Relaxed point defects in Pr2MgPdO6 (P21/c)

Each is one defect in a periodic cell, named by the atoms that it adds and removes. Nearby atoms may have rearranged, and its site needn't be the most stable one. Unless it was free, the lattice is the bulk crystal's, which may come from another functional.

Mg in place of one O atom (Mg9O47Pd8Pr16, charge +4), loosely relaxed in r2SCAN:
80
Lattice="-11.0312 0 0.0074 -5.4951 5.641 7.8486 5.4951 5.641 -7.8486" pbc="T T T"
Mg -6.048 4.426 -6.133
Pr -2.743 5.425 -5.872
Pr 2.24 5.458 -5.855
O -0.37 5.806 -5.865
O -4.637 4.095 -4.581
O 1.053 4.016 -4.27
O -4.005 6.857 -4.295
O 1.485 6.896 -4.171
Mg -2.774 2.833 -3.919
Mg -8.25 2.854 -3.949
Pd -0.068 5.67 -3.896
Mg -8.29 8.475 -3.888
Mg -2.753 8.459 -3.88
Pd -5.566 5.744 -3.812
O -1.688 4.518 -3.598
O -7.199 4.62 -3.638
O -6.651 7.317 -3.478
O -1.182 7.264 -3.534
O -8.743 2.685 -1.956
O -3.259 2.694 -1.981
Pr -0.069 3.136 -2.03
O -4.965 5.414 -1.974
O 0.372 5.565 -1.976
Pr -0.044 8.708 -1.967
Pr -5.616 3.035 -1.938
Pr -8.287 5.937 -1.921
Pr -2.617 5.984 -1.882
O -8.772 8.354 -1.9
Pr -5.528 8.753 -1.881
O -3.131 8.441 -1.847
O -6.732 1.621 -0.369
O -1.154 1.702 -0.367
O -7.122 4.401 -0.382
O -1.62 4.437 -0.357
O -6.715 7.341 -0.313
O -7.225 10.115 -0.285
O -1.083 7.342 -0.22
Mg -5.575 0.023 -0.023
Pd -8.292 2.8 -0.009
Pd -2.769 2.834 -0.036
Mg 0.008 5.569 -0.035
Mg -5.521 5.661 -0.016
Pd -8.332 8.482 0.041
O -1.595 10.354 -0.006
Pd -2.669 8.552 0.106
O -3.982 1.283 0.301
O -9.82 4.009 0.321
O -4.323 4.033 0.295
O -3.821 6.913 0.335
O -9.339 6.739 0.355
O -4.359 9.639 0.402
O -9.481 1.213 0.465
O -10.052 9.662 0.452
Pr -5.47 2.629 1.94
O -2.303 2.845 1.924
O -7.826 2.893 1.948
Pr -2.842 5.318 1.934
O -5.923 5.737 1.934
Pr -10.954 2.786 1.963
Pr -8.205 5.268 1.975
O -11.433 5.424 2.008
Pr -10.742 7.668 2.025
Pr -5.518 8.153 1.967
O -7.888 8.585 1.974
O -2.007 8.79 2.002
O -4.323 4.053 3.486
O -3.868 6.845 3.48
O -9.336 6.68 3.646
O -9.848 3.973 3.677
Pd -5.454 5.65 3.868
Pd -10.985 5.545 3.982
O -12.102 7.218 4.232
O -12.569 4.417 4.313
O -7.03 4.47 4.277
O -6.606 7.268 4.258
O -4.938 5.461 5.745
Pr -13.64 5.921 5.817
O -10.562 5.522 5.903
Pr -8.195 5.924 5.882
Mg -5.394 5.858 7.5

Mg in place of one O atom (Mg9O47Pd8Pr16, charge -2, atomic moments summing to 1.9 μB), loosely relaxed in r2SCAN:
80
Lattice="-11.0312 0 0.0074 -5.4951 5.641 7.8486 5.4951 5.641 -7.8486" pbc="T T T"
Pr -2.906 5.327 -5.874
Pr 2.033 5.326 -5.874
O -0.529 5.878 -5.869
Mg -6.346 4.517 -5.785
O 1.029 3.758 -4.411
O -4.624 3.951 -4.367
O -3.888 6.872 -4.281
O 1.493 6.942 -4.277
Pd -5.543 5.781 -3.963
Mg -2.804 2.844 -3.901
O -7.283 4.691 -3.869
Pd -0.081 5.682 -3.893
O -6.572 7.425 -3.566
O -1.725 4.506 -3.535
O -1.196 7.472 -3.476
Pr -0.076 3.16 -2.108
O -8.747 2.732 -1.987
Pr -5.528 3.099 -2.021
O 0.589 5.48 -2.013
O -8.692 8.337 -1.998
Pr 0.058 8.68 -2.005
O -3.24 2.602 -1.946
O -4.777 5.261 -1.857
Pr -8.063 5.997 -1.932
Pr -2.663 6.075 -1.898
O -3.253 8.544 -1.854
Pr -5.616 8.8 -1.836
O -1.13 1.747 -0.455
O -6.729 1.693 -0.443
O -7.078 4.396 -0.399
O -1.596 4.444 -0.421
O -6.34 7.149 -0.439
O -0.859 7.313 -0.339
O -7.35 10.238 -0.328
Mg -0.014 0.202 -0.199
Mg -10.951 5.555 -0.088
Mg -5.696 0.076 -0.02
Pd -8.285 2.834 -0.032
Pd -2.737 2.834 -0.006
Mg -5.325 5.563 -0.03
Pd -8.342 8.488 -0.029
Pd -2.668 8.567 0.099
O -1.84 10.51 0.117
O -9.22 6.657 0.289
O -9.465 1.258 0.412
O -4.019 1.312 0.357
O -9.831 3.988 0.385
O -3.665 6.79 0.392
O -4.659 9.67 0.39
O -4.259 3.973 0.53
O -10.378 10.021 0.848
Pr -10.604 7.825 1.814
Pr -5.587 8.044 1.845
O -7.848 2.947 1.935
O -2.188 2.919 1.916
Pr -5.51 2.623 2.007
Pr -10.878 2.661 2.035
Pr -8.241 5.285 1.965
Pr -2.744 5.334 1.973
O -11.393 5.541 1.97
O -5.919 5.636 1.965
O -7.934 8.547 1.972
O -1.988 8.604 1.975
O -9.851 4.045 3.623
O -4.347 4.018 3.585
O -9.354 6.726 3.605
O -3.838 6.726 3.557
Mg -2.736 8.457 3.835
Mg -13.739 2.822 3.896
Pd -11.002 5.629 3.946
Pd -5.477 5.628 3.909
Mg -8.279 2.881 4.012
O -12.14 7.257 4.248
O -6.631 7.257 4.218
O -12.616 4.512 4.278
O -7.105 4.542 4.288
O -5.022 5.474 5.842
Pr -13.694 5.983 5.82
O -10.591 5.613 5.89
Pr -8.227 5.894 5.942

Mg in place of one O atom (Mg9O47Pd8Pr16, charge +3, atomic moments summing to 0.8 μB), loosely relaxed in r2SCAN:
80
Lattice="-11.0312 0 0.0074 -5.4951 5.641 7.8486 5.4951 5.641 -7.8486" pbc="T T T"
Mg -6.036 4.455 -6.124
Pr -2.759 5.418 -5.858
O -0.383 5.8 -5.862
Pr 2.268 5.452 -5.826
O -4.633 4.052 -4.572
O 1.044 4.008 -4.273
O -3.993 6.857 -4.324
O 1.478 6.9 -4.173
Mg -2.778 2.826 -3.917
Mg -8.249 2.853 -3.949
Pd -5.605 5.743 -3.944
Pd -0.071 5.668 -3.89
Mg -2.755 8.449 -3.886
O -1.689 4.514 -3.586
O -7.218 4.597 -3.619
O -6.671 7.333 -3.507
O -1.188 7.257 -3.519
O -8.745 2.686 -1.955
O -3.279 2.699 -1.981
Pr -5.625 3.129 -1.969
Pr -0.068 3.146 -2.023
O 0.408 5.561 -1.976
Pr -0.043 8.7 -1.964
O -5.019 5.518 -1.938
Pr -8.241 5.953 -1.929
Pr -2.685 5.977 -1.894
O -8.768 8.362 -1.898
Pr -5.533 8.715 -1.9
O -3.138 8.434 -1.848
O -6.702 1.646 -0.385
O -1.146 1.701 -0.381
O -7.133 4.415 -0.364
O -1.634 4.445 -0.373
O -6.718 7.351 -0.297
O -7.22 10.118 -0.283
O -1.081 7.34 -0.224
Mg -5.564 0.024 -0.023
Pd -8.285 2.801 -0.009
Pd -2.768 2.831 -0.035
Mg 0.006 5.563 -0.039
Mg -5.511 5.663 -0.005
Pd -8.331 8.487 0.047
O -1.589 10.345 -0.024
Pd -2.664 8.552 0.106
O -3.956 1.26 0.314
O -9.833 3.988 0.337
O -4.328 4.021 0.325
O -9.457 1.202 0.443
O -9.339 6.741 0.358
O -3.816 6.915 0.361
O -4.347 9.643 0.418
O -10.052 9.665 0.449
Pr -5.46 2.618 1.931
O -7.807 2.897 1.946
O -2.305 2.851 1.921
Pr -2.838 5.31 1.937
O -5.932 5.742 1.942
Pr -10.955 2.727 1.988
Pr -8.216 5.26 1.97
O -11.438 5.429 2.007
Pr -10.746 7.674 2.023
Pr -5.514 8.156 1.966
O -7.877 8.582 1.978
O -1.999 8.795 1.999
O -4.329 4.048 3.491
O -3.867 6.841 3.485
O -9.33 6.671 3.641
O -9.851 3.965 3.667
Pd -5.456 5.649 3.873
Mg -13.782 2.838 3.956
Pd -10.984 5.543 3.981
O -12.095 7.222 4.238
O -12.58 4.431 4.31
O -7.034 4.469 4.288
O -6.606 7.269 4.268
O -4.924 5.454 5.745
Pr -13.622 5.933 5.826
O -10.557 5.488 5.903
Pr -8.205 5.928 5.891
Mg -5.389 5.854 7.497

Mg in place of one Pr atom (Mg9O48Pd8Pr15, charge -1), loosely relaxed in r2SCAN:
80
Lattice="-11.0312 0 0.0074 -5.4951 5.641 7.8486 5.4951 5.641 -7.8486" pbc="T T T"
Pr -2.847 5.338 -5.89
Pr 2.701 5.368 -5.867
O -5.968 5.74 -5.869
O -0.526 5.779 -5.863
O 1.548 6.844 -4.387
O 1.12 4.017 -4.327
O -3.869 6.772 -4.283
O -4.451 3.992 -4.223
Mg -2.766 2.824 -3.898
Mg -8.275 2.877 -3.906
Pd 0.026 5.644 -3.919
Pd -5.532 5.685 -3.907
Mg -8.248 8.373 -3.886
O -6.495 7.4 -3.711
O -1.569 4.465 -3.512
O -7.236 4.669 -3.459
O -1.108 7.265 -3.523
Pr -0.05 3.13 -1.961
Pr -5.629 3.22 -1.967
O 0.656 5.498 -2.004
O -5.021 5.615 -1.974
Mg -8.329 5.787 -1.952
Pr -2.682 5.951 -1.96
O -8.754 2.676 -1.948
O -3.276 2.683 -1.944
O -8.645 7.997 -1.918
O -3.251 8.351 -1.929
Pr -5.62 8.703 -1.936
Pr 0.044 8.694 -1.95
O -7.276 4.583 -0.466
O -6.645 1.708 -0.369
O -1.156 1.653 -0.375
O -1.617 4.453 -0.385
O -1.139 7.292 -0.383
O -7.155 10.076 -0.388
O -1.614 10.09 -0.375
O -6.554 7.388 -0.182
Pd -2.76 2.819 -0.019
Pd -8.271 2.863 -0.021
Mg -10.976 5.648 -0.026
Mg -5.555 5.668 -0.018
Pd -8.243 8.406 0.014
Pd -2.734 8.469 0.008
Mg -11.011 11.269 -0.009
O -4.376 3.988 0.329
O -9.871 9.576 0.309
O -9.359 1.191 0.361
O -3.871 1.189 0.36
O -9.889 3.97 0.357
O -3.849 6.827 0.384
O -4.318 9.643 0.397
O -9.414 6.854 0.472
O -2.276 2.938 1.924
O -7.774 2.979 1.93
Pr -10.949 2.525 1.963
Pr -5.422 2.535 1.961
Pr -2.81 5.328 1.977
Pr -8.321 5.358 1.95
O -5.96 5.719 2
O -11.501 5.763 1.985
Pr -5.435 8.149 1.966
Pr -10.926 8.16 1.97
O -7.802 8.624 1.973
O -2.234 8.603 1.957
O -9.864 4.032 3.538
O -4.346 3.99 3.599
O -9.4 6.785 3.583
O -3.879 6.801 3.571
Mg -8.235 2.825 3.934
Pd -11.01 5.635 3.93
Pd -5.474 5.62 3.946
O -12.632 4.48 4.285
O -7.06 4.454 4.319
O -12.119 7.304 4.302
O -6.614 7.252 4.303
O -10.542 5.469 5.872
O -4.957 5.478 5.873
Pr -8.196 5.907 5.882
Pr -13.651 5.976 5.88
Mg -11.006 5.64 7.851

Mg in place of one Pd atom (Mg9O48Pd7Pr16, charge -2), loosely relaxed in r2SCAN:
80
Lattice="-11.0312 0 0.0074 -5.4951 5.641 7.8486 5.4951 5.641 -7.8486" pbc="T T T"
Pr 2.777 5.349 -5.85
O -5.973 5.749 -5.915
O -0.543 5.756 -5.86
Pr -2.925 5.334 -5.805
O -4.368 3.956 -4.258
O 1.064 3.983 -4.274
O -3.887 6.827 -4.259
O 1.591 6.792 -4.303
Mg -8.298 2.845 -3.891
Mg -5.528 5.642 -3.919
Pd -0.013 5.641 -3.923
Mg -2.757 8.437 -3.947
O -7.17 4.456 -3.581
O -6.687 7.325 -3.58
O -1.088 7.299 -3.572
O -1.615 4.49 -3.543
Pr -0.091 3.141 -1.956
Pr -5.598 3.195 -2.008
O 0.519 5.527 -1.987
Pr -8.13 5.947 -2.032
Pr -2.799 5.932 -1.996
Pr -5.608 8.699 -2.013
O -8.797 2.652 -1.921
O -3.256 2.695 -1.933
O -5.081 5.532 -1.926
O -3.244 8.343 -1.94
O -8.782 8.36 -1.932
Pr -0.084 8.739 -1.947
O -6.657 1.677 -0.373
O -1.175 1.657 -0.407
O -7.173 4.458 -0.372
O -1.654 4.465 -0.382
O -6.682 7.299 -0.363
O -1.182 7.284 -0.383
O -7.133 10.067 -0.391
O -1.632 10.076 -0.397
Mg -0.011 0.005 -0.002
Pd -8.275 2.821 0.004
Pd -2.759 2.82 0.001
Mg -5.508 5.635 0.004
Mg -0.001 5.656 -0.011
Pd -8.275 8.461 0.005
Pd -2.759 8.462 0.001
Mg -5.518 11.267 0.013
O -9.376 1.183 0.381
O -3.864 1.176 0.385
O -9.893 3.965 0.383
O -4.344 3.984 0.409
O -3.886 6.847 0.398
O -9.417 6.856 0.4
O -9.866 9.624 0.373
O -4.337 9.638 0.384
O -2.262 2.946 1.935
O -7.753 2.989 1.93
Pr -8.35 5.35 1.95
Pr -5.434 8.184 1.949
O -7.768 8.562 1.941
O -2.275 8.58 1.942
Pr -10.951 2.445 2.017
Pr -5.427 2.501 1.958
Pr -2.801 5.353 1.966
O -11.493 5.801 1.986
O -5.997 5.776 1.984
Pr -10.943 8.225 2.023
O -4.382 4.013 3.549
O -9.904 4.007 3.563
O -9.389 6.751 3.598
O -3.908 6.805 3.56
Mg -13.769 2.832 3.935
Pd -11.023 5.641 3.928
Pd -5.507 5.641 3.925
Mg -8.275 8.45 3.923
O -12.656 4.531 4.26
O -7.106 4.477 4.29
O -12.141 7.276 4.295
O -6.633 7.268 4.302
O -10.552 5.482 5.871
O -5.016 5.506 5.866
Pr -13.695 5.932 5.908
Pr -8.212 5.929 5.885

Pd in place of one O atom (Mg8O47Pd9Pr16, charge +2), loosely relaxed in r2SCAN:
80
Lattice="-11.0312 0 0.0074 -5.4951 5.641 7.8486 5.4951 5.641 -7.8486" pbc="T T T"
Pd -6.15 5.08 -6.064
Pr -2.772 5.378 -5.868
Pr 2.246 5.411 -5.867
O -0.398 5.784 -5.86
O -4.441 4.038 -4.34
O -3.993 6.822 -4.328
O 1.057 4.011 -4.249
O 1.505 6.869 -4.192
Mg -8.258 2.843 -3.921
Mg -2.764 2.82 -3.918
Pd -0.058 5.663 -3.884
Mg -8.276 8.449 -3.906
Mg -2.769 8.452 -3.898
Pd -5.518 5.634 -3.798
O -1.651 4.502 -3.566
O -6.669 7.242 -3.511
O -1.176 7.264 -3.537
O -7.098 4.471 -3.441
O -3.224 2.691 -1.957
Pr -0.087 3.14 -1.995
O 0.408 5.556 -1.961
Pr -0.046 8.712 -1.961
O -8.781 2.665 -1.938
Pr -5.584 3.103 -1.925
O -4.98 5.561 -1.881
Pr -8.235 5.94 -1.911
Pr -2.66 5.959 -1.895
O -8.746 8.352 -1.919
O -3.2 8.372 -1.899
Pr -5.572 8.709 -1.922
O -6.711 1.645 -0.365
O -1.139 1.646 -0.345
O -7.138 4.416 -0.344
O -1.62 4.426 -0.348
O -6.686 7.305 -0.317
O -1.127 7.329 -0.276
O -7.174 10.101 -0.335
O -1.581 10.174 -0.298
Pd -8.295 2.804 0.001
Pd -2.752 2.807 -0.014
Mg -11.027 5.608 0.009
Mg -5.511 5.653 0.026
Pd -8.293 8.483 0.022
Pd -2.717 8.517 0.05
O -3.961 1.241 0.299
O -4.324 3.989 0.341
O -9.447 1.196 0.436
O -9.854 3.992 0.359
O -9.379 6.807 0.367
O -3.841 6.876 0.396
O -4.385 9.625 0.367
O -9.92 9.666 0.382
Pr -5.489 2.61 1.946
O -2.277 2.85 1.934
O -7.824 2.912 1.95
Pr -2.814 5.307 1.948
Pr -10.934 2.643 1.986
Pr -8.292 5.317 1.965
O -11.465 5.615 1.991
O -5.981 5.736 1.956
Pr -10.86 7.97 1.975
Pr -5.484 8.131 1.962
O -7.832 8.599 1.965
O -2.174 8.763 1.97
O -4.339 4.025 3.486
O -3.875 6.821 3.492
O -9.861 4.004 3.596
O -9.384 6.754 3.594
Pd -10.997 5.599 3.938
Pd -5.463 5.634 3.87
O -12.578 4.43 4.266
O -7.049 4.46 4.28
O -12.11 7.249 4.261
O -6.607 7.253 4.28
O -4.889 5.45 5.726
Pr -13.608 5.923 5.819
O -10.566 5.503 5.872
Pr -8.218 5.911 5.857
Mg -5.357 5.79 7.483
Mg -11.064 5.655 7.809

Pd in place of one O atom (Mg8O47Pd9Pr16, charge +4), loosely relaxed in r2SCAN:
80
Lattice="-11.0312 0 0.0074 -5.4951 5.641 7.8486 5.4951 5.641 -7.8486" pbc="T T T"
Pr 2.622 5.358 -5.858
O -0.481 5.882 -5.885
Pr -2.816 5.308 -5.825
O -6.019 5.871 -5.815
O -4.452 3.987 -4.291
O 1.045 4.047 -4.258
O -3.969 6.832 -4.304
O 1.587 6.83 -4.261
Pd -0.033 5.757 -3.969
Pd -5.551 5.633 -3.906
Mg 2.718 8.448 -3.883
O -1.759 4.662 -3.735
O -1.112 7.363 -3.604
O -7.153 4.448 -3.497
O -6.661 7.253 -3.507
Pr -0.432 3.452 -2.294
O -3.056 2.725 -1.983
Pr -5.474 3.09 -2.014
O -5.077 5.517 -1.974
O 0.441 5.679 -2.004
Pr -2.783 6.033 -1.952
Pr -0.061 8.699 -1.96
O -8.746 2.447 -1.861
Pr -8.199 5.983 -1.948
O -8.716 8.398 -1.897
O -3.225 8.369 -1.946
Pr -5.549 8.699 -1.863
Pd -10.278 1.731 -0.754
O -6.59 1.713 -0.367
O -1.645 4.483 -0.411
O -1.702 10.024 -0.411
O -1.15 1.463 -0.271
O -7.099 4.486 -0.312
O -6.675 7.277 -0.275
O -1.163 7.304 -0.312
O -7.183 10.104 -0.29
Mg -5.503 0.027 0.028
Pd -2.706 2.815 -0.015
Pd -8.139 2.868 -0.013
Mg -5.463 5.632 -0.004
Mg -0.002 5.622 -0.023
Pd -2.774 8.451 0.009
Pd -8.269 8.443 0.052
O -10.04 3.565 0.175
Mg -0.194 10.933 0.218
O -3.829 1.193 0.317
O -4.287 3.957 0.258
O -3.895 6.825 0.34
O -9.36 6.748 0.395
O -4.371 9.628 0.354
O -9.848 9.612 0.473
O -7.752 3.029 1.919
O -2.422 2.958 1.947
Pr -2.813 5.38 1.923
Pr -5.394 8.137 1.945
O -2.297 8.597 1.945
Pr -5.378 2.625 1.965
O -11.427 5.596 1.959
Pr -10.992 8.064 1.982
O -7.762 8.546 1.964
Pr -8.17 5.451 2.06
O -5.811 5.648 2.052
Pr -11.139 2.707 2.248
O -9.756 4.082 3.583
O -9.432 6.809 3.606
O -3.847 6.804 3.575
O -4.295 4.081 3.696
Mg -8.226 2.846 3.901
Pd -10.966 5.606 3.904
Mg -8.338 8.434 3.858
Mg -2.756 8.453 3.929
Pd -5.43 5.682 3.998
O -12.447 4.301 4.166
O -12.132 7.223 4.233
O -6.64 7.274 4.192
O -7.016 4.504 4.341
Pr -13.493 5.732 5.707
O -10.629 5.518 5.87
Pr -8.252 5.876 5.867
O -4.917 5.623 6.049

Pd in place of one O atom (Mg8O47Pd9Pr16, charge +3, atomic moments summing to 0.9 μB), loosely relaxed in r2SCAN:
80
Lattice="-11.0312 0 0.0074 -5.4951 5.641 7.8486 5.4951 5.641 -7.8486" pbc="T T T"
Pr 2.62 5.368 -5.859
O -0.477 5.867 -5.881
Pr -2.815 5.326 -5.832
O -6.029 5.864 -5.815
O -4.448 3.994 -4.296
O 1.055 4.052 -4.266
O -3.967 6.831 -4.307
O 1.579 6.841 -4.277
Pd -0.029 5.755 -3.966
Mg -8.288 2.817 -3.902
Pd -5.547 5.638 -3.908
Mg 2.719 8.451 -3.883
O -1.75 4.655 -3.728
O -1.116 7.35 -3.58
O -7.147 4.457 -3.498
O -6.66 7.259 -3.508
Pr -0.387 3.453 -2.287
O -3.1 2.724 -1.983
Pr -5.524 3.127 -1.973
O -5.058 5.546 -1.982
O 0.458 5.684 -1.999
Pr -2.771 6.023 -1.955
Pr -0.049 8.7 -1.96
O -8.738 2.474 -1.885
Pr -8.174 5.975 -1.916
O -8.713 8.392 -1.895
O -3.229 8.362 -1.943
Pr -5.552 8.711 -1.88
Pd -10.314 1.697 -0.754
O -6.559 1.694 -0.358
O -1.646 4.478 -0.424
O -1.705 10.019 -0.421
O -1.209 1.434 -0.292
O -7.093 4.573 -0.302
O -6.65 7.331 -0.269
O -1.159 7.303 -0.313
O -7.19 10.119 -0.286
Mg -5.498 0.024 0.021
Pd -8.159 2.796 0.016
Pd -2.719 2.813 -0.024
Mg -0.004 5.618 -0.022
Mg -5.469 5.654 -0.01
Pd -2.773 8.449 0.01
Pd -8.267 8.456 0.054
O -10.07 3.525 0.176
Mg -0.202 10.928 0.22
O -3.837 1.193 0.323
O -4.291 3.973 0.268
O -9.359 6.753 0.395
O -3.887 6.824 0.352
O -4.368 9.629 0.357
O -9.858 9.608 0.474
Pr -5.399 2.619 1.945
O -2.407 2.95 1.942
Pr -2.82 5.364 1.93
Pr -5.4 8.139 1.947
O -2.287 8.604 1.947
O -7.751 2.987 1.959
Pr -8.161 5.391 2.011
O -11.434 5.594 1.955
Pr -10.978 8.059 1.991
O -7.761 8.57 1.967
O -5.817 5.665 2.053
Pr -11.125 2.689 2.223
O -9.77 4.064 3.579
O -9.408 6.788 3.579
O -3.843 6.801 3.572
O -4.31 4.07 3.677
Mg -8.225 2.84 3.909
Pd -10.961 5.605 3.898
Mg -8.337 8.436 3.866
Pd -5.43 5.68 3.999
O -12.469 4.329 4.176
O -12.111 7.234 4.233
O -6.626 7.286 4.206
O -7.019 4.502 4.339
Pr -13.487 5.786 5.729
O -10.614 5.505 5.862
Pr -8.247 5.887 5.853
O -4.919 5.589 6.039

Pd in place of one O atom (Mg8O47Pd9Pr16, charge +1, atomic moments summing to 0.9 μB), loosely relaxed in r2SCAN:
80
Lattice="-11.0312 0 0.0074 -5.4951 5.641 7.8486 5.4951 5.641 -7.8486" pbc="T T T"
Pd -6.2 5.077 -6.125
Pr -2.804 5.358 -5.852
O -0.428 5.777 -5.855
Pr 2.255 5.394 -5.839
O -4.416 4 -4.285
O -3.965 6.825 -4.323
O 1.041 4 -4.243
O 1.498 6.877 -4.201
Mg -8.26 2.841 -3.921
Mg -2.764 2.817 -3.908
Pd -5.529 5.637 -3.867
Pd -0.064 5.665 -3.879
Mg -8.274 8.454 -3.915
Mg -2.768 8.453 -3.901
O -1.649 4.501 -3.554
O -7.121 4.473 -3.47
O -6.666 7.263 -3.542
O -1.17 7.273 -3.535
Pr -0.087 3.159 -1.995
O 0.436 5.566 -1.959
Pr -0.044 8.706 -1.959
O -8.781 2.674 -1.939
O -3.225 2.688 -1.947
Pr -5.572 3.153 -1.945
Pr -8.202 5.946 -1.926
Pr -2.704 5.955 -1.91
O -8.738 8.351 -1.924
O -3.213 8.371 -1.906
Pr -5.577 8.7 -1.934
O -4.984 5.549 -1.836
O -6.689 1.666 -0.371
O -1.138 1.659 -0.389
O -1.631 4.439 -0.353
O -7.146 4.436 -0.336
O -6.679 7.305 -0.317
O -1.134 7.326 -0.288
O -7.17 10.102 -0.342
O -1.572 10.151 -0.32
Pd -8.286 2.813 -0.003
Pd -2.749 2.808 -0.007
Mg -11.029 5.618 0.012
Mg -5.502 5.648 0.038
Pd -8.288 8.482 0.018
Pd -2.726 8.504 0.045
O -3.943 1.226 0.314
O -9.416 1.203 0.415
O -9.869 3.98 0.362
O -4.322 3.978 0.376
O -9.381 6.815 0.367
O -3.844 6.874 0.417
O -4.387 9.623 0.371
O -9.911 9.665 0.387
O -7.819 2.925 1.948
O -2.261 2.866 1.933
Pr -10.93 2.582 1.994
Pr -5.487 2.595 1.951
Pr -8.321 5.318 1.961
Pr -2.801 5.31 1.956
O -11.466 5.654 1.993
O -5.996 5.739 1.964
Pr -10.86 7.99 2
Pr -5.48 8.131 1.964
O -7.829 8.583 1.966
O -2.201 8.716 1.964
O -4.343 4.023 3.486
O -3.876 6.815 3.502
O -9.873 3.996 3.584
O -9.374 6.745 3.606
Pd -10.997 5.602 3.936
Pd -5.464 5.631 3.875
O -12.591 4.449 4.262
O -7.052 4.461 4.29
O -12.103 7.257 4.271
O -6.603 7.255 4.284
O -4.875 5.444 5.728
Pr -13.592 5.94 5.827
O -10.563 5.485 5.874
Pr -8.216 5.915 5.865
Mg -5.343 5.809 7.483
Mg -11.062 5.656 7.815

Pd in place of one Pr atom (Mg8O48Pd9Pr15, charge +1), loosely relaxed in r2SCAN:
80
Lattice="-11.0312 0 0.0074 -5.4951 5.641 7.8486 5.4951 5.641 -7.8486" pbc="T T T"
Pr -2.86 5.334 -5.87
Pr 2.675 5.411 -5.892
O -6 5.706 -5.831
O -0.536 5.753 -5.843
O 1.511 6.881 -4.47
O 1.143 4.033 -4.359
O -3.884 6.743 -4.262
O -4.487 3.986 -4.197
Pd 0.069 5.642 -3.923
Mg -8.271 8.354 -3.916
Mg -2.749 8.423 -3.927
Mg -8.304 2.928 -3.844
Pd -5.569 5.704 -3.848
O -6.483 7.446 -3.708
O -1.528 4.439 -3.515
O -1.111 7.236 -3.515
O -7.285 4.802 -3.272
O -3.246 2.687 -1.957
Pr -0.081 3.072 -1.957
Pr -5.578 3.166 -1.957
O 0.77 5.447 -2.005
Pr -2.688 5.914 -1.98
O -8.799 8.009 -1.975
Pr -5.541 8.75 -2.01
Pr -0.113 8.76 -1.983
O -8.803 2.625 -1.928
O -4.998 5.574 -1.947
O -3.189 8.342 -1.922
Pd -8.284 6.016 -1.498
O -6.774 7.146 -0.551
O -1.179 1.637 -0.356
O -6.686 1.685 -0.365
O -7.328 4.509 -0.433
O -1.618 4.451 -0.394
O -7.154 10.026 -0.43
O -1.615 10.083 -0.372
O -1.113 7.292 -0.343
Pd -8.261 8.408 -0.056
Pd -8.323 2.818 -0.01
Pd -2.767 2.819 -0.023
Mg -11.016 5.599 -0.008
Mg -5.507 5.656 -0.009
Pd -2.74 8.47 0.023
Mg -11.023 11.269 0.005
O -9.251 6.683 0.195
O -3.894 1.194 0.324
O -4.383 3.988 0.329
O -9.849 9.566 0.336
O -4.347 9.625 0.348
O -9.38 1.158 0.382
O -9.914 3.949 0.392
O -3.906 6.875 0.415
O -2.289 2.94 1.914
O -7.811 2.951 1.939
O -7.786 8.572 1.893
Pr -10.969 2.495 1.978
Pr -5.443 2.537 1.953
Pr -8.335 5.301 2.03
Pr -2.806 5.333 1.987
O -5.995 5.748 1.961
O -11.465 5.82 1.968
Pr -11.016 8.216 1.99
Pr -5.4 8.188 2.011
O -2.275 8.641 1.994
O -9.421 6.805 3.547
O -9.902 4.023 3.6
O -4.368 4.008 3.588
O -3.904 6.814 3.573
Pd -5.498 5.634 3.921
Pd -11.029 5.668 3.919
Mg -8.269 8.46 3.924
O -12.654 4.503 4.252
O -7.106 4.47 4.268
O -6.634 7.256 4.273
O -12.133 7.353 4.274
O -10.573 5.522 5.861
O -5.006 5.504 5.859
Pr -8.212 5.924 5.885
Pr -13.685 5.968 5.854
Mg -11.032 5.64 7.846

Pd in place of one Mg atom (Mg7O48Pd9Pr16, charge +2), loosely relaxed in r2SCAN:
80
Lattice="-11.0312 0 0.0074 -5.4951 5.641 7.8486 5.4951 5.641 -7.8486" pbc="T T T"
Mg -0.018 5.64 -7.845
O -6.106 5.84 -5.906
O -0.441 5.771 -5.866
Pr -2.773 5.354 -5.81
Pr 2.581 5.351 -5.849
O -4.408 4.008 -4.272
O 1.103 4.017 -4.258
O -3.938 6.807 -4.274
O 1.573 6.822 -4.253
Mg -8.281 2.82 -3.916
Mg -2.767 2.819 -3.92
Pd -5.527 5.642 -3.935
Pd -0.016 5.656 -3.918
Mg -2.768 8.461 -3.919
O -7.127 4.483 -3.57
O -1.619 4.495 -3.583
O -6.645 7.268 -3.567
O -1.155 7.261 -3.585
Pr -5.58 3.107 -1.972
Pr -0.062 3.169 -2.01
O -5.09 5.548 -2
O 0.454 5.572 -1.98
Pr -8.214 5.931 -1.963
Pr -2.702 5.927 -1.956
Pr -0.061 8.667 -1.998
O -8.755 2.689 -1.941
O -3.229 2.684 -1.941
O -8.74 8.33 -1.929
O -3.22 8.347 -1.925
Pr -5.583 8.73 -1.947
O -6.689 1.653 -0.366
O -1.085 1.654 -0.435
O -1.623 4.429 -0.376
O -1.612 10.129 -0.45
O -7.146 4.418 -0.341
O -6.712 7.297 -0.312
O -1.167 7.287 -0.346
O -7.144 10.083 -0.35
Pd -8.287 2.821 -0.009
Pd -2.748 2.805 0
Mg -11.03 5.641 0.008
Mg -5.514 5.641 0.004
Pd -8.278 8.476 0.008
Pd -2.74 8.461 0.021
Pd -11.028 11.28 0.008
O -4.315 3.983 0.319
O -9.407 1.143 0.447
O -3.882 1.196 0.358
O -9.864 3.991 0.352
O -9.405 6.852 0.386
O -3.884 6.865 0.352
O -9.939 9.627 0.444
O -4.334 9.632 0.376
O -7.81 2.932 1.936
O -2.29 2.949 1.938
O -7.799 8.595 1.95
Pr -10.968 2.611 2.007
Pr -5.45 2.554 1.954
Pr -8.325 5.352 1.966
Pr -2.814 5.35 1.974
O -11.482 5.709 1.988
O -5.937 5.736 2.009
Pr -10.964 8.112 2.018
Pr -5.446 8.179 1.98
O -2.27 8.594 1.95
O -9.876 4.02 3.593
O -4.385 4.012 3.572
O -9.41 6.785 3.592
O -3.902 6.8 3.579
Mg -13.778 2.821 3.933
Pd -11.016 5.624 3.927
Pd -5.501 5.64 3.943
O -12.602 4.459 4.263
O -7.09 4.474 4.281
O -12.13 7.266 4.27
O -6.621 7.272 4.282
Pr -8.255 5.924 5.818
O -4.921 5.439 5.914
O -10.586 5.512 5.874
Pr -13.607 5.928 5.86
